Relaxed structures from a DFT study of interstitial Zn in GaAl7N8 (Cm)

They can include metastable forms and reference structures, such as a clean host or a free molecule. Learned potentials proposed many of the starting structures, and made any amorphous part.

A periodic cell (Al28Ga4N32Zn, charge -3, atomic moments summing to 0.6 μB), relaxed in r2SCAN:
65
Lattice="-5.0094 -6.2314 -5.3961 5.0094 -6.2314 5.3961 -5.0098 -6.2314 5.3975" pbc="T T T"
Al -4.895 -7.862 -2.779
N -4.637 -6.222 -1.921
Al -2.32 -6.195 -1.922
N -4.405 -9.386 -1.811
Al -2.548 -9.398 -1.783
N -6.919 -9.319 -0.069
N -2.658 -6.155 -0.11
N -6.923 -12.449 0.013
N -1.994 -12.444 0.029
Ga -4.995 -9.313 -0.015
N -1.885 -9.302 -0.005
Al -0.006 -3.171 -0.007
N -1.905 -3.107 0.002
Al -5.011 -12.444 0.067
Al -4.613 -6.209 0.063
Ga -0.172 -6.38 0.665
N 0.582 -10.894 0.796
Al -7.588 -10.836 0.794
N 0.58 -1.595 0.808
N -4.388 -10.893 0.911
Al -2.488 -10.859 0.934
Al -2.449 -7.717 0.918
Al -2.553 -4.629 0.915
N -4.347 -7.859 1.009
N 0.727 -4.509 1.043
N 0.88 -8.147 1.193
N -7.158 -14.177 2.585
Al -5.242 -14.089 2.597
N -1.771 -14.08 2.637
Al -5.257 -10.774 2.558
N -1.737 -10.8 2.626
Al 0.146 -10.798 2.617
N -7.182 -10.69 2.569
Al -4.974 -7.778 2.735
Al -0.035 -4.706 2.724
N -1.941 -4.641 2.725
N -1.965 -7.819 2.786
Al -0.046 -7.776 2.752
N -5.49 -12.42 3.167
N -4.446 -15.495 3.599
Al -2.524 -15.499 3.567
N -4.46 -9.402 3.587
Al -2.543 -9.424 3.58
Al 2.444 -9.243 3.61
N -4.376 -6.209 3.566
Al -2.494 -6.22 3.6
Al 2.485 -6.222 3.626
Al -1.722 -12.435 3.669
N 0.59 -9.302 3.659
N 0.593 -6.227 3.677
Zn -3.932 -12.399 4.156
Al -4.984 -15.513 5.415
N -1.97 -9.378 5.364
Ga -0.043 -9.344 5.422
Ga 4.952 -6.237 5.369
N -1.519 -12.468 5.599
Al -2.575 -7.826 6.205
Al -2.357 -14.006 6.336
Al -2.42 -10.956 6.307
N 0.602 -7.758 6.325
Al 2.498 -7.782 6.333
N 0.597 -10.792 6.436
N -1.832 -13.967 8.185
N -1.889 -10.923 8.161
Al -0.011 -10.877 8.152

A periodic cell (Al28Ga4N32Zn, charge -1, atomic moments summing to 0.6 μB), relaxed in r2SCAN:
65
Lattice="-5.0094 -6.2314 -5.3961 5.0094 -6.2314 5.3961 -5.0098 -6.2314 5.3975" pbc="T T T"
Al -4.913 -7.853 -2.748
N -4.535 -6.223 -1.858
N -4.411 -9.413 -1.849
Al -2.541 -9.392 -1.815
Al -2.368 -6.239 -1.833
Al -5.007 -12.467 0.015
Ga -5.031 -9.384 -0.023
N -6.957 -9.339 -0.035
N -1.913 -9.336 -0.03
N -2.489 -6.237 0.045
N -1.92 -3.108 0.023
Al -0.022 -3.117 -0.006
Al -4.667 -6.248 0.089
Ga -0.421 -6.321 0.417
Al -7.548 -10.891 0.802
N 0.631 -10.88 0.796
N 0.594 -1.587 0.85
Al -2.484 -10.9 0.914
N 0.691 -7.893 0.934
N 0.681 -4.612 0.893
N -4.412 -10.959 0.963
N -4.411 -7.899 0.981
Al -2.573 -7.876 0.969
Al -2.58 -4.607 0.962
N -7.083 -14.113 2.617
Al -5.248 -10.87 2.64
N -7.127 -10.807 2.612
N -1.64 -10.785 2.552
Al 0.204 -10.807 2.611
Al -5.175 -14.026 2.719
N -1.804 -14.026 2.686
Al -5.03 -7.799 2.714
N -1.948 -7.84 2.744
Al -0.037 -7.763 2.686
Al -0.034 -4.733 2.661
N -1.94 -4.639 2.73
N -4.394 -6.231 3.533
N -4.438 -15.525 3.585
Al -2.524 -15.511 3.585
Al -1.692 -12.373 3.635
Al -2.515 -9.474 3.583
N -4.484 -9.392 3.586
N 0.632 -9.27 3.595
Al 2.482 -9.284 3.619
Al -2.5 -6.243 3.579
N 0.588 -6.234 3.623
Al 2.48 -6.232 3.595
N -5.396 -12.471 3.713
Zn -3.739 -11.752 4.303
Al -5.01 -15.564 5.374
N -1.94 -9.349 5.374
Ga -0.016 -9.298 5.403
N -1.901 -6.238 5.382
N 3.027 -6.232 5.392
Ga 4.97 -6.232 5.359
N -1.572 -12.515 5.567
Al -2.544 -7.811 6.229
Al -2.421 -14.008 6.304
Al -2.379 -10.944 6.281
Al 2.496 -7.762 6.349
N 0.581 -10.82 6.377
N 0.596 -7.719 6.389
N -1.899 -14.004 8.132
N -1.901 -10.923 8.122
Al -0.016 -10.881 8.121

A periodic cell (Al56Ga8N64Zn, charge +2), relaxed in r2SCAN:
129
Lattice="-10.0192 -6.2314 0.0014 10.0192 -6.2314 -0.0014 -0.0004 -6.2314 10.7936" pbc="T T T"
Al -0.011 -9.347 0.001
Ga -0.036 -6.228 0
Ga 9.983 -6.235 -0.001
N -2.223 -3.116 0.019
Al -2.526 -10.888 0.902
N 0.594 -10.885 0.926
Al 2.492 -10.895 0.908
N -4.446 -7.765 0.917
Al -2.526 -7.806 0.902
N 0.594 -7.809 0.925
Al 2.492 -7.799 0.908
N 5.513 -7.729 0.933
Al 7.349 -7.717 0.864
N -4.505 -4.734 0.934
Al -2.67 -4.747 0.866
N 5.573 -4.697 0.915
Al -7.428 -7.703 0.977
Al 2.591 -4.76 0.976
N 0.65 -4.626 0.966
N 0.65 -1.605 0.965
Zn -0.87 -3.114 1.328
N 8.164 -7.825 2.649
Al -4.984 -10.912 2.725
N -1.912 -10.906 2.692
Al -0.01 -10.886 2.703
N 3.087 -10.903 2.708
Al 4.972 -10.905 2.714
N -6.892 -7.775 2.742
Al -4.985 -7.782 2.725
N -1.912 -7.789 2.692
Al -0.01 -7.809 2.703
N 3.087 -7.792 2.708
Al 4.972 -7.79 2.714
N 3.128 -4.688 2.74
N -1.855 -4.639 2.651
Al 0.091 -13.941 2.812
Al 0.089 -4.754 2.812
Al -2.479 -12.464 3.595
N 0.615 -12.411 3.637
Al 2.517 -12.436 3.624
Al -7.465 -9.347 3.631
N -4.415 -9.347 3.604
Al -2.512 -9.347 3.601
N 0.609 -9.347 3.565
Al 2.499 -9.347 3.606
N 5.598 -9.347 3.588
Al 7.481 -9.348 3.619
N 0.615 -6.283 3.637
Al 2.517 -6.258 3.624
N -4.369 -6.214 3.555
Al -2.48 -6.231 3.595
N 5.65 -6.25 3.554
N 0.643 -3.116 3.575
Ga 0.001 -15.578 5.43
Ga -4.997 -12.461 5.399
N -1.894 -12.466 5.389
N 3.07 -12.469 5.401
Al 0.005 -12.448 5.43
N -6.906 -9.347 5.417
Al -4.997 -9.347 5.411
N -1.954 -9.347 5.395
Ga -0.003 -9.347 5.405
N 3.109 -9.347 5.399
Al 5.015 -9.347 5.398
N 8.074 -9.347 5.388
Ga -4.998 -6.232 5.399
N -1.894 -6.229 5.389
Al 0.005 -6.246 5.43
N 3.07 -6.225 5.401
Al -2.492 -14.017 6.299
N 0.615 -13.982 6.329
Al 2.511 -14.023 6.311
Al -7.508 -10.902 6.313
N -4.39 -10.876 6.322
Al -2.5 -10.906 6.302
N 0.624 -10.933 6.325
Al 2.515 -10.913 6.284
N 5.642 -10.87 6.304
Al 7.527 -10.909 6.298
N -4.39 -7.818 6.321
Al -2.5 -7.788 6.302
N 0.624 -7.76 6.326
Al 2.515 -7.781 6.284
N 5.642 -7.824 6.304
N 0.615 -4.712 6.329
Al -0.004 -17.139 8.108
Al -4.975 -13.998 8.074
N -1.907 -14.017 8.097
Al -0.005 -14.018 8.108
N 3.097 -14.024 8.102
Al 4.995 -14.025 8.09
N -6.922 -10.902 8.103
Al -5.025 -10.901 8.091
N -1.891 -10.9 8.1
Al 0 -10.907 8.09
N 3.154 -10.94 8.063
Al 5.043 -10.928 8.073
N 8.112 -10.909 8.096
N -1.892 -7.795 8.1
Al 0 -7.787 8.09
N 3.154 -7.754 8.063
Al 2.626 -9.347 8.813
N -4.421 -9.347 8.943
N 0.708 -9.347 8.887
Al -2.499 -15.579 8.989
N 0.577 -15.579 9
Al 2.482 -15.579 8.989
Al -7.511 -12.457 8.983
N -4.417 -12.453 8.994
Al -2.517 -12.457 8.977
Al 2.508 -12.469 8.982
N 5.602 -12.473 8.993
Al 7.502 -12.469 8.975
N 0.612 -12.449 8.973
Al -2.524 -9.347 8.98
N 5.6 -9.347 8.951
N 0.612 -6.245 8.973
Al 0.935 -9.348 10.664
N -1.926 -15.579 10.793
N 3.024 -15.579 10.79
Ga 4.98 -15.579 10.777
N -6.937 -12.455 10.787
Al -5.043 -12.47 10.772
N -1.987 -12.472 10.79
N 3.083 -12.471 10.785
Al 4.976 -12.456 10.77
N 8.032 -12.454 10.789
N 2.899 -9.347 10.769
Ga 4.998 -9.347 10.777

A periodic cell (Al56Ga8N64Zn), relaxed in r2SCAN:
129
Lattice="-10.0192 -6.2314 0.0014 10.0192 -6.2314 -0.0014 -0.0004 -6.2314 10.7936" pbc="T T T"
N 3.11 -6.237 0.007
Al 5.018 -6.237 0.001
N 8.064 -6.238 0.002
N -1.9 -3.12 0.001
N 3.061 -3.123 -0.001
Ga -0.003 -0.008 0.004
Al -2.49 -10.904 0.902
N 0.631 -10.877 0.909
Al 2.52 -10.914 0.899
Al -7.493 -7.788 0.893
N -4.409 -7.757 0.913
Al -2.523 -7.797 0.891
N 0.613 -7.834 0.906
Al 2.506 -7.803 0.885
N 5.626 -7.771 0.902
Al 7.521 -7.801 0.906
N -4.404 -4.712 0.915
Al -2.516 -4.672 0.894
Al 2.501 -4.682 0.89
N 5.631 -4.701 0.904
N 0.613 -4.639 0.91
N 0.64 -1.595 0.91
Al -4.919 -10.95 2.704
N -1.835 -10.885 2.677
Al 0.046 -10.897 2.687
N 3.123 -10.915 2.695
N -6.894 -7.785 2.695
Al -4.979 -7.792 2.702
N -1.943 -7.816 2.674
Al -0.077 -7.837 2.65
N 3.115 -7.797 2.681
Al 5.039 -7.783 2.683
N 8.191 -7.834 2.672
Al -4.99 -4.682 2.699
N -1.943 -4.657 2.684
Al -0.066 -4.659 2.659
N 3.08 -4.712 2.717
Al 0.034 -1.572 2.679
N 5.865 -6.294 3.402
Al -2.338 -12.481 3.541
N 0.648 -9.338 3.546
Al 2.235 -6.365 3.468
N 0.404 -6.255 3.473
N 0.613 -12.47 3.587
Al 2.519 -12.46 3.59
Al -2.492 -9.361 3.584
Al 2.541 -9.356 3.591
Al -7.548 -9.299 3.562
N -4.385 -9.347 3.585
N 5.591 -9.343 3.584
Al 7.493 -9.339 3.577
N -4.37 -6.235 3.557
Al -2.455 -6.237 3.605
N 0.611 -3.133 3.556
Zn 3.669 -5.025 4.696
N -1.853 -12.46 5.394
Al 0.049 -12.464 5.399
N 3.067 -12.468 5.391
Ga -4.615 -12.385 5.351
N -6.943 -9.387 5.411
Al -4.898 -9.376 5.425
Ga 0.003 -9.362 5.38
N -1.925 -9.338 5.37
N 3.111 -9.322 5.398
Al 5.026 -9.319 5.389
N 8.035 -9.331 5.375
Ga 9.964 -9.306 5.382
Ga -4.987 -6.226 5.391
N -1.861 -6.229 5.396
Al 0.153 -6.237 5.401
N 2.268 -6.209 5.372
Al -2.462 -14.017 6.309
N 0.633 -13.987 6.32
Al 2.523 -14.02 6.308
Al -2.356 -10.874 6.347
N 0.638 -10.944 6.318
Al 2.53 -10.895 6.297
N 5.632 -10.856 6.307
Al 7.545 -10.917 6.292
N -4.373 -7.808 6.317
Al -2.457 -7.773 6.295
Al 2.409 -7.805 6.311
N 5.666 -7.8 6.311
N 0.522 -7.839 6.377
N 0.416 -4.613 6.399
Al -7.777 -10.869 6.475
N -4.17 -10.778 6.455
Al -5.012 -13.994 8.074
N -1.88 -14.017 8.101
Al 0.018 -14.019 8.102
N 3.125 -14.037 8.094
N -6.912 -10.904 8.113
Al -4.982 -10.898 8.103
N -1.814 -10.912 8.144
Al 0.061 -10.907 8.117
N 3.121 -10.897 8.093
Al 5.025 -10.894 8.085
N 8.055 -10.908 8.127
Al -4.988 -7.798 8.094
N -1.924 -7.789 8.118
Al -0.034 -7.805 8.127
N 3.107 -7.776 8.075
Al 9.927 -10.894 8.161
N 5.616 -9.322 8.941
Al -2.515 -15.565 8.995
N 0.592 -15.578 9.004
Al 2.496 -15.575 9.006
Al -7.514 -12.469 9
N -4.407 -12.459 8.995
Al -2.496 -12.457 8.987
N 0.659 -12.475 8.962
Al 2.548 -12.466 8.99
N 5.582 -12.46 8.993
Al 7.478 -12.472 9.002
Al -2.489 -9.359 8.996
N -4.385 -9.347 8.974
N 0.617 -9.343 9.011
Al 2.512 -9.338 8.984
N 0.607 -6.228 8.954
N -1.907 -15.579 10.787
Al -0.001 -15.584 10.79
N 3.056 -15.587 10.79
N -6.909 -12.467 10.789
Al -5.004 -12.465 10.785
N -1.958 -12.468 10.791
Ga -0.004 -12.468 10.785
Ga -5.012 -9.351 10.791
Al 0.005 -9.348 10.789
Ga 5.009 -9.348 10.781

A periodic cell (Al56Ga8N64Zn, charge -2), relaxed in r2SCAN:
129
Lattice="-10.0192 -6.2314 0.0014 10.0192 -6.2314 -0.0014 -0.0004 -6.2314 10.7936" pbc="T T T"
Ga 0.003 -12.454 -0.001
N 3.087 -6.226 0
Al 4.996 -6.23 0.023
N 8.065 -6.225 -0.001
N -1.933 -3.085 0.011
Al -2.489 -10.896 0.908
N 0.696 -10.869 0.863
Al 2.571 -10.903 0.873
Al -7.489 -7.786 0.895
N -4.396 -7.756 0.914
Al -2.5 -7.799 0.908
N 0.574 -7.832 0.88
Al 2.457 -7.807 0.863
Al 7.503 -7.762 0.936
N -4.399 -4.695 0.915
Al -2.505 -4.659 0.906
Al 2.43 -4.654 0.852
N 0.556 -4.627 0.876
N 0.634 -1.586 0.911
N 5.612 -7.728 0.982
N 5.621 -4.716 0.959
Al 0.153 -10.855 2.642
N -1.674 -10.826 2.574
N 3.001 -7.888 2.602
N 2.953 -4.571 2.6
N 3.138 -10.92 2.692
Al -9.965 -7.797 2.69
N -6.894 -7.771 2.696
Al -4.988 -7.771 2.691
N -1.914 -7.819 2.693
Al -0.002 -7.792 2.68
Al 4.876 -7.779 2.745
N 8.181 -7.758 2.703
Al -4.975 -4.661 2.698
Al 0.001 -4.669 2.681
Al 4.81 -4.66 2.654
N -1.911 -4.635 2.691
N -4.351 -6.22 3.548
N 0.561 -6.229 3.472
Al 2.609 -6.244 3.546
N 0.631 -12.451 3.591
Al 2.544 -12.461 3.585
Al -2.031 -12.35 3.632
Al -2.495 -9.429 3.576
Al 2.535 -9.356 3.593
Al -7.52 -9.324 3.599
N -4.448 -9.347 3.574
N 0.672 -9.334 3.562
N 5.607 -9.321 3.587
Al 7.517 -9.306 3.592
Al -2.426 -6.233 3.606
N 0.62 -3.101 3.566
N 4.605 -6.24 3.749
Zn -3.906 -11.582 4.536
Ga -0.003 -15.561 5.399
N 3.081 -12.47 5.391
N -6.879 -9.376 5.399
Ga 0.022 -9.373 5.373
Al -4.973 -9.276 5.411
N -1.884 -9.323 5.36
N 3.139 -9.34 5.401
Al 5.063 -9.347 5.4
N 8.085 -9.34 5.379
N 2.36 -6.289 5.38
Ga -4.969 -6.213 5.385
N -1.834 -6.223 5.387
Al 0.292 -6.243 5.365
N -1.643 -12.499 5.531
Al 0.187 -12.479 5.458
Ga 4.503 -6.344 5.943
Al 2.574 -14.052 6.313
Al -2.442 -14.015 6.306
N 0.713 -14.023 6.345
Al -7.567 -10.922 6.332
Al -2.336 -10.875 6.315
N 0.701 -10.922 6.344
Al 2.574 -10.896 6.309
N 5.653 -10.883 6.32
Al 7.574 -10.922 6.281
N -4.172 -10.657 6.338
Al 2.374 -7.858 6.346
N 5.738 -7.933 6.34
N -4.359 -7.768 6.321
Al -2.43 -7.766 6.277
N 0.51 -7.855 6.387
N 0.553 -4.631 6.361
Al -5.051 -10.987 7.983
Al -0.019 -17.127 8.108
N -1.861 -14.018 8.114
Al 0.028 -14.021 8.096
N 3.149 -14.025 8.102
N -6.968 -10.878 8.135
N -1.833 -10.903 8.135
Al 0.047 -10.907 8.112
N 3.14 -10.905 8.105
Al 5.042 -10.897 8.099
N 8.101 -10.907 8.109
Al -4.97 -7.805 8.102
N -1.933 -7.791 8.119
Al -0.044 -7.807 8.129
N 3.069 -7.825 8.117
Al 4.997 -7.761 8.06
N -4.403 -9.386 8.945
Al -2.503 -15.565 8.981
N 0.587 -15.571 9.002
Al 2.491 -15.569 8.992
Al -7.517 -12.467 8.983
N -4.387 -12.466 9
Al -2.499 -12.461 8.981
N 0.655 -12.469 8.955
Al 2.546 -12.469 8.984
N 5.598 -12.464 9.02
Al 7.498 -12.462 8.995
Al -2.518 -9.363 8.99
N 0.592 -9.351 9.018
Al 2.492 -9.357 8.997
N 5.625 -9.335 8.965
N 0.601 -6.238 8.955
N -1.919 -15.582 10.775
Al -0.013 -15.586 10.778
N 3.073 -15.569 10.767
Ga 5.018 -15.558 10.782
N -6.888 -12.472 10.779
Al -4.982 -12.457 10.774
N -1.973 -12.459 10.792
Ga -0.029 -12.466 10.776
Ga 5.008 -9.351 10.79
Al -0.031 -9.331 10.788
N 3.056 -9.344 10.777

A periodic cell (Al56Ga8N64Zn, charge -1, atomic moments summing to 0.5 μB), relaxed in r2SCAN:
129
Lattice="-10.0192 -6.2314 0.0014 10.0192 -6.2314 -0.0014 -0.0004 -6.2314 10.7936" pbc="T T T"
N -1.894 -9.352 0.003
Al 0.014 -9.354 0.02
N 3.057 -9.355 0.009
Ga 0.001 -6.25 0.019
N 3.109 -6.242 0.008
Al 5.015 -6.24 0.003
N 8.076 -6.24 -0.002
Ga -5.008 -3.123 0.008
N 3.056 -3.122 -0.001
Al -2.495 -10.916 0.884
N 0.616 -10.891 0.921
Al 2.51 -10.916 0.917
Al -7.521 -7.786 0.893
Al -2.516 -7.793 0.873
N 0.622 -7.828 0.945
Al 2.517 -7.795 0.923
N 5.649 -7.763 0.915
Al 7.54 -7.799 0.902
N -4.406 -7.748 0.891
N -4.366 -4.71 0.912
Al -2.477 -4.673 0.895
Al 2.493 -4.684 0.893
N 5.632 -4.718 0.898
N 0.608 -4.639 0.909
N 0.611 -1.598 0.915
Al -5.07 -7.766 2.647
Al 4.947 -4.721 2.643
N -1.901 -10.906 2.68
Al 0.025 -10.89 2.716
N 3.185 -10.941 2.679
Al -9.986 -7.793 2.706
N -6.948 -7.767 2.679
N -1.964 -7.824 2.676
N 3.186 -7.779 2.692
Al 5.064 -7.787 2.696
N 8.145 -7.796 2.696
Al -4.97 -4.683 2.685
N -1.871 -4.671 2.695
Al 0.047 -4.666 2.699
N 3.086 -4.699 2.668
Al 0.084 -7.825 2.77
N -4.618 -9.366 3.448
Al -2.78 -9.446 3.444
N 0.845 -9.417 3.45
N -4.39 -6.245 3.547
N 5.667 -6.222 3.545
Al -2.457 -12.464 3.597
N 0.595 -12.462 3.596
Al 2.495 -12.451 3.583
Al -7.446 -9.352 3.604
Al 2.653 -9.367 3.572
N 5.643 -9.355 3.591
Al 7.547 -9.346 3.593
Al -2.524 -6.196 3.57
N 0.67 -6.191 3.563
Al 2.539 -6.24 3.585
N 0.655 -3.112 3.557
Zn -1.306 -8.159 4.703
N -2.814 -9.258 5.334
Ga -4.985 -12.468 5.391
Al 0.045 -12.455 5.411
N 3.066 -12.468 5.366
N -1.875 -12.435 5.397
Ga 4.985 -12.417 5.379
Ga 0.272 -9.459 5.445
N -6.86 -9.357 5.398
N 3.188 -9.362 5.405
Al -4.835 -9.338 5.394
Al 5.074 -9.341 5.402
N 8.089 -9.342 5.394
Al 0.101 -6.32 5.387
N -1.977 -6.231 5.428
N 3.102 -6.238 5.375
Ga 0.037 -3.137 5.394
Al -2.461 -13.997 6.298
N 0.64 -14.009 6.315
Al 2.555 -14.04 6.294
Al -7.467 -10.905 6.289
Al -2.52 -10.853 6.27
Al 2.621 -10.932 6.331
N 5.641 -10.857 6.334
Al 7.53 -10.884 6.317
Al 2.635 -7.788 6.333
N 5.669 -7.823 6.32
N 0.637 -4.734 6.308
N 0.792 -11.063 6.411
N -4.443 -10.944 6.37
N -4.604 -7.712 6.419
N 0.825 -7.724 6.436
Al -2.771 -7.716 6.457
Al -4.942 -14.019 8.111
N -1.872 -14.009 8.095
Al 0.034 -14.02 8.095
N 3.051 -14.028 8.138
N -6.921 -10.907 8.113
Al -5.024 -10.915 8.11
N -1.881 -10.886 8.074
Al 0.024 -10.906 8.095
N 3.168 -10.907 8.135
Al 5.051 -10.901 8.119
N 8.14 -10.915 8.102
N -1.903 -7.784 8.108
Al 0.029 -7.802 8.085
N 3.201 -7.8 8.136
Al 0.028 -4.697 8.087
Al 4.923 -14.006 8.172
Al -2.449 -15.575 8.991
N 0.58 -15.592 9.004
Al 2.476 -15.596 9.006
Al -7.493 -12.479 8.988
N -4.385 -12.453 9.004
N 0.614 -12.463 8.983
Al 2.501 -12.454 9.007
N 5.616 -12.464 9.017
Al 7.517 -12.46 9.007
Al -2.487 -12.444 8.973
Al -2.493 -9.352 8.992
N 0.615 -9.352 8.999
N -4.395 -9.343 8.96
Al 2.524 -9.345 8.987
N 5.683 -9.349 8.964
N 0.629 -6.246 8.969
N -6.91 -12.462 10.791
Al -5.004 -12.456 10.778
N -1.949 -12.465 10.784
N -1.893 -9.35 10.787
Al 0.013 -9.35 10.783
Ga 5.007 -9.352 10.781
Ga 0.007 -6.235 10.791

A periodic cell (Al56Ga8N64Zn, charge +1, atomic moments summing to 0.7 μB), relaxed in r2SCAN:
129
Lattice="-10.0192 -6.2314 0.0014 10.0192 -6.2314 -0.0014 -0.0004 -6.2314 10.7936" pbc="T T T"
N 3.06 -9.353 0.003
Al 0.01 -9.344 0.001
N -6.903 -6.232 0.003
N -1.951 -6.23 0.002
Ga 0.001 -6.232 -0.001
N 3.118 -6.234 0.009
N 8.073 -6.237 0.002
Ga -5.007 -3.116 0.001
N -1.892 -3.117 0.005
Al 0.013 -3.119 0.003
N 3.064 -3.121 0.009
Ga 0.005 -0.006 0.005
Al -2.472 -10.898 0.888
N 0.627 -10.873 0.914
Al 2.517 -10.912 0.907
Al -7.496 -7.782 0.9
N -4.397 -7.754 0.917
Al -2.509 -7.791 0.893
N 0.619 -7.823 0.918
Al 2.51 -7.797 0.89
N 5.629 -7.761 0.911
Al 7.524 -7.799 0.9
N -4.4 -4.706 0.923
Al -2.51 -4.668 0.898
Al 2.514 -4.683 0.897
N 5.651 -4.696 0.88
N 0.626 -4.643 0.928
N 0.636 -1.594 0.916
Al -4.891 -10.906 2.646
N -1.854 -10.886 2.679
Al 0.038 -10.896 2.691
N 3.116 -10.912 2.704
N -6.897 -7.777 2.7
Al -4.988 -7.774 2.697
N -1.925 -7.8 2.683
Al -0.052 -7.821 2.667
N 3.113 -7.801 2.689
Al 5.024 -7.796 2.683
N 8.168 -7.819 2.678
Al -5 -4.676 2.702
N -1.929 -4.66 2.692
Al -0.048 -4.662 2.678
N 3.115 -4.702 2.731
Al 0.025 -1.565 2.684
N 5.79 -6.268 3.445
Al -2.364 -12.472 3.539
Al 2.293 -6.354 3.507
N 0.459 -6.247 3.534
N 0.593 -12.466 3.597
Al 2.503 -12.456 3.593
Al 2.53 -9.358 3.6
Al -7.549 -9.289 3.564
N -4.38 -9.33 3.587
Al -2.48 -9.348 3.584
N 0.636 -9.338 3.554
N 5.596 -9.342 3.596
Al 7.498 -9.34 3.581
N -4.377 -6.226 3.565
Al -2.473 -6.231 3.602
N 0.612 -3.126 3.559
Zn -6.214 -11.184 4.664
Ga -4.499 -12.451 5.391
N -1.906 -12.463 5.4
Al 0.027 -12.464 5.402
N 3.056 -12.472 5.394
Ga 5.014 -12.441 5.395
N -6.916 -9.388 5.408
Ga 0.006 -9.353 5.388
Al -4.88 -9.3 5.427
N -1.938 -9.328 5.383
N 3.104 -9.34 5.405
Al 5.012 -9.337 5.394
N 8.049 -9.346 5.38
Ga 9.982 -9.325 5.386
N -1.887 -6.224 5.4
Al 0.054 -6.239 5.406
N 2.569 -6.221 5.388
Al -2.444 -14.048 6.331
N 0.623 -13.99 6.321
Al 2.517 -14.02 6.313
Al -2.378 -10.864 6.349
N 0.618 -10.942 6.323
Al 2.515 -10.905 6.307
N 5.627 -10.856 6.315
Al 7.527 -10.912 6.303
N -4.367 -7.779 6.334
Al -2.464 -7.765 6.311
Al 2.452 -7.812 6.321
N 5.67 -7.835 6.333
N -4.242 -10.795 6.415
N 0.56 -7.797 6.353
N 0.471 -4.658 6.372
Al -7.721 -10.893 6.459
Al -5.012 -14.004 8.098
N -1.873 -14.013 8.111
Al 0.024 -14.02 8.111
N 3.121 -14.033 8.097
N -6.908 -10.902 8.122
Al -4.994 -10.896 8.12
N -1.839 -10.908 8.136
Al 0.046 -10.904 8.121
N 3.118 -10.899 8.098
Al 5.02 -10.895 8.094
N 8.076 -10.904 8.12
Al 9.954 -10.902 8.149
Al -4.996 -7.788 8.106
N -1.908 -7.786 8.116
Al -0.015 -7.794 8.122
N 3.111 -7.787 8.093
N 5.628 -9.329 8.945
Al -2.501 -15.565 9.001
N 0.597 -15.582 9.002
Al 2.499 -15.572 9.01
Al -7.504 -12.471 9.009
N -4.408 -12.459 8.995
Al -2.5 -12.457 8.997
N 0.649 -12.469 8.966
Al 2.54 -12.463 8.995
N 5.597 -12.458 8.992
Al 7.495 -12.467 9.002
Al -2.482 -9.351 9.005
N -4.38 -9.341 8.968
N 0.613 -9.34 9.008
Al 2.509 -9.346 8.996
N 0.621 -6.228 8.959
Ga -5.007 -15.567 10.777
N -1.895 -15.573 10.79
Al -4.999 -12.459 10.793
Al 5.024 -12.467 10.786

A periodic cell (Al28Ga4N32Zn, charge +2), relaxed in r2SCAN:
65
Lattice="-5.0094 -6.2314 -5.3961 5.0094 -6.2314 5.3961 -5.0098 -6.2314 5.3975" pbc="T T T"
Al -4.961 -7.794 -2.648
Al -2.327 -3.257 -1.889
Al -7.511 -9.365 -1.761
N -4.367 -9.367 -1.828
Al -2.479 -9.322 -1.804
Al -2.507 -6.258 -1.805
N -4.403 -6.22 -1.786
N -6.971 -9.358 0.033
N -1.901 -9.353 -0.008
Ga -5.019 -9.341 0.003
Al -5.007 -6.244 0.009
N -1.959 -6.232 -0.01
N -1.918 -3.092 -0.008
Al -5.106 -12.375 0.053
Al -7.54 -10.921 0.89
N -4.38 -10.925 0.92
Al -2.497 -10.897 0.901
N 0.596 -10.87 0.925
N -4.408 -7.76 0.924
Al -2.525 -7.797 0.876
N 0.612 -7.825 0.887
Al -2.493 -4.678 0.903
N 0.591 -4.649 0.925
N 0.584 -1.593 0.943
N -6.86 -11 2.647
Al -0.095 -7.797 2.584
N -6.897 -14.017 2.683
Al -5.001 -14.024 2.712
Al -4.965 -10.938 2.691
N -1.899 -10.904 2.703
Al -0.002 -10.92 2.7
Al -4.999 -7.789 2.698
N -1.948 -7.796 2.681
N -1.899 -4.673 2.706
Al -0.005 -4.664 2.7
N -1.844 -14.028 2.819
N -4.359 -12.479 3.549
Al 2.643 -6.09 3.508
N -4.396 -15.572 3.592
Al -2.474 -12.45 3.639
N -4.457 -9.359 3.595
Al -2.549 -9.353 3.567
N 0.643 -9.337 3.551
N -4.416 -6.227 3.555
Al -2.52 -6.232 3.576
N 0.606 -6.249 3.598
Zn 1.465 -7.808 4.512
Al -5.01 -15.585 5.38
Ga -5.021 -12.464 5.373
N -1.902 -12.452 5.431
Ga -0.118 -9.456 5.449
Al -4.996 -9.348 5.405
N -2.019 -9.342 5.373
N 3.034 -6.262 5.38
Ga -5.001 -6.235 5.401
N -1.952 -6.24 5.381
Al -2.511 -14.017 6.3
N 0.633 -10.959 6.321
Al -2.537 -10.903 6.285
Al -2.532 -7.786 6.306
N 0.632 -7.757 6.307
Al 2.663 -7.79 6.481
N -1.852 -10.823 8.041
N -1.916 -14.017 8.126
Al 0.043 -10.883 8.092
